Relaxed surfaces of TaW3N6 (P63/mcm)

Miller indices refer to the conventional cell with roughly a = 5.0 Å, c = 10.2 Å. A slab's termination, or an adsorbate's site, needn't be the most stable one. Unless it was free, the lattice is the bulk crystal's, which may come from another functional.

A (0001) slab (24 N, 4 Ta and 12 W atoms), relaxed in r2SCAN:
40
Lattice="5.0108 0 0 0 8.6789 0 0 0 25.1732" pbc="T T F"
Ta 4.993 0 7.809
N 3.314 0 8.693
N 0.825 1.451 8.676
N 0.825 7.228 8.676
N 3.316 2.888 8.837
N 0.852 4.339 8.848
N 3.316 5.791 8.837
W 4.207 4.339 9.922
W 1.712 0 10.039
W 4.122 1.511 10.039
W 1.66 2.872 9.977
W 1.66 5.807 9.977
W 4.122 7.168 10.039
N 0.801 1.394 11.241
N 0.801 7.285 11.241
N 3.387 0 11.255
N 3.304 2.937 11.282
N 0.895 4.339 11.272
N 3.304 5.742 11.282
Ta 2.487 4.339 12.538
Ta 0.019 0 12.635
N 1.61 0 13.901
N 4.212 1.402 13.891
N 1.704 2.946 13.932
N 4.129 4.339 13.918
N 1.704 5.733 13.932
N 4.212 7.277 13.891
W 3.394 2.829 15.134
W 0.793 4.339 15.134
W 3.394 5.85 15.134
W 0.846 1.467 15.196
W 0.846 7.211 15.196
W 3.309 0 15.252
N 1.654 0 16.325
N 4.2 1.452 16.336
N 4.2 7.227 16.336
N 1.68 2.889 16.497
N 4.202 4.339 16.48
N 1.68 5.79 16.497
Ta 2.524 4.339 17.364

A (0001) slab with N6Ta2W2 beyond the crystal's formula (30 N, 6 Ta and 14 W atoms), relaxed in r2SCAN:
50
Lattice="5.0108 0 0 0 8.6789 0 0 0 30.3098" pbc="T T F"
W 3.494 6.183 7.976
N 4.37 7.749 8.507
N 4.13 4.676 8.713
N 1.939 6.065 8.818
Ta 2.619 4.576 10.1
Ta 4.927 8.497 10.195
N 0.804 1.373 11.213
N 3.322 2.953 11.246
N 0.897 4.361 11.287
N 0.798 7.223 11.346
N 3.351 8.645 11.303
N 3.336 5.786 11.377
W 4.149 1.493 12.542
W 1.655 2.856 12.524
W 1.701 0 12.58
W 4.233 4.323 12.573
W 1.641 5.808 12.613
W 4.145 7.195 12.642
N 3.385 0.022 13.841
N 0.801 1.405 13.797
N 3.308 2.931 13.805
N 0.891 4.309 13.83
N 3.32 5.731 13.863
N 0.809 7.276 13.864
Ta 0 0 15.155
Ta 2.505 4.339 15.155
N 4.202 1.403 16.446
N 1.691 2.948 16.447
N 4.12 4.369 16.48
N 1.703 5.748 16.504
N 4.21 7.273 16.512
N 1.626 8.656 16.469
W 3.31 0 17.729
W 0.866 1.484 17.668
W 3.37 2.871 17.697
W 0.777 4.356 17.736
W 3.355 5.823 17.786
W 0.862 7.186 17.767
N 1.675 2.893 18.933
N 1.659 0.034 19.007
N 4.213 1.456 18.964
N 4.114 4.317 19.023
N 1.689 5.726 19.064
N 4.207 7.306 19.096
Ta 0.084 0.182 20.114
Ta 2.392 4.103 20.21
N 3.072 2.614 21.492
N 0.88 4.003 21.596
N 0.641 0.93 21.803
W 1.517 2.496 22.334

A (0001) slab with N6W3 beyond the crystal's formula (18 N, 2 Ta and 9 W atoms), relaxed in r2SCAN:
29
Lattice="5.0108 0 0 -2.5054 4.3395 0 0 0 27.6668" pbc="T T F"
N 1.634 0 7.539
N -0.817 1.415 7.539
N 1.688 2.924 7.539
W 3.304 0 8.624
W 0.854 1.478 8.624
W -1.652 2.861 8.624
N 1.607 0 9.941
N -0.803 1.391 9.941
N 1.702 2.948 9.941
Ta 0 0 11.231
N 3.405 0 12.592
N 0.803 1.391 12.592
N -1.702 2.949 12.592
W 1.742 0 13.833
W -0.871 1.509 13.833
W 1.634 2.83 13.833
N 3.405 0 15.075
N 0.803 1.391 15.075
N -1.702 2.949 15.075
Ta 0 0 16.436
N 1.607 0 17.726
N -0.803 1.391 17.726
N 1.702 2.948 17.726
W 3.304 0 19.043
W 0.854 1.478 19.043
W -1.652 2.861 19.043
N 1.634 0 20.128
N -0.817 1.415 20.128
N 1.688 2.924 20.128

A (0001) slab with N4TaW3 beyond the crystal's formula (34 N, 6 Ta and 18 W atoms), relaxed in r2SCAN:
58
Lattice="5.0108 0 0 0 8.6789 0 0 0 30.3098" pbc="T T F"
Ta 4.999 0 7.824
N 1.674 0 8.682
N 4.161 1.482 8.679
N 4.161 7.197 8.679
N 1.681 2.932 8.839
N 1.681 5.746 8.839
W 3.27 0 10.029
W 0.864 1.534 10.03
W 3.326 2.865 9.989
W 0.818 4.339 9.982
W 3.326 5.814 9.989
W 0.864 7.145 10.03
N 1.591 0 11.239
N 4.182 1.395 11.241
N 4.127 4.339 11.223
N 4.182 7.284 11.241
N 1.698 2.941 11.306
N 1.698 5.738 11.306
Ta 4.999 0 12.64
Ta 2.555 4.339 12.568
N 3.387 0 13.896
N 0.817 1.403 13.896
N 3.333 2.942 13.908
N 0.92 4.339 13.912
N 3.333 5.737 13.908
N 0.817 7.276 13.896
W 1.734 0 15.155
W 4.152 1.503 15.155
W 1.656 2.842 15.155
W 4.266 4.339 15.155
W 1.656 5.837 15.155
W 4.152 7.176 15.155
N 3.387 0 16.414
N 0.817 1.403 16.414
N 3.333 2.942 16.402
N 0.92 4.339 16.398
N 3.333 5.737 16.402
N 0.817 7.276 16.414
Ta 4.999 0 17.67
Ta 2.555 4.339 17.741
N 1.698 2.941 19.004
N 1.698 5.738 19.004
N 1.591 0 19.071
N 4.182 1.395 19.069
N 4.127 4.339 19.087
N 4.182 7.284 19.069
W 3.27 0 20.281
W 0.864 1.534 20.28
W 3.326 2.865 20.321
W 0.818 4.339 20.327
W 3.326 5.814 20.321
W 0.864 7.145 20.28
N 1.681 2.932 21.471
N 1.681 5.746 21.471
N 1.674 0 21.628
N 4.161 1.482 21.63
N 4.161 7.197 21.63
Ta 4.999 0 22.486

A (0001) slab with Ta beyond the crystal's formula (12 N, 3 Ta and 6 W atoms), relaxed in r2SCAN:
21
Lattice="5.0108 0 0 -2.5054 4.3395 0 0 0 25.1732" pbc="T T F"
Ta 0 0 7.708
N 1.662 0 8.687
N -0.831 1.439 8.687
N 1.675 2.9 8.687
W 3.297 0 10.012
W 0.857 1.484 10.012
W -1.648 2.855 10.012
N 1.622 0 11.269
N -0.811 1.405 11.269
N 1.694 2.935 11.269
Ta 0 0 12.587
N 3.389 0 13.904
N 0.811 1.405 13.904
N -1.694 2.935 13.904
W 1.714 0 15.161
W -0.857 1.484 15.161
W 1.648 2.855 15.161
N 3.349 0 16.486
N 0.831 1.439 16.486
N -1.675 2.9 16.486
Ta 0 0 17.465
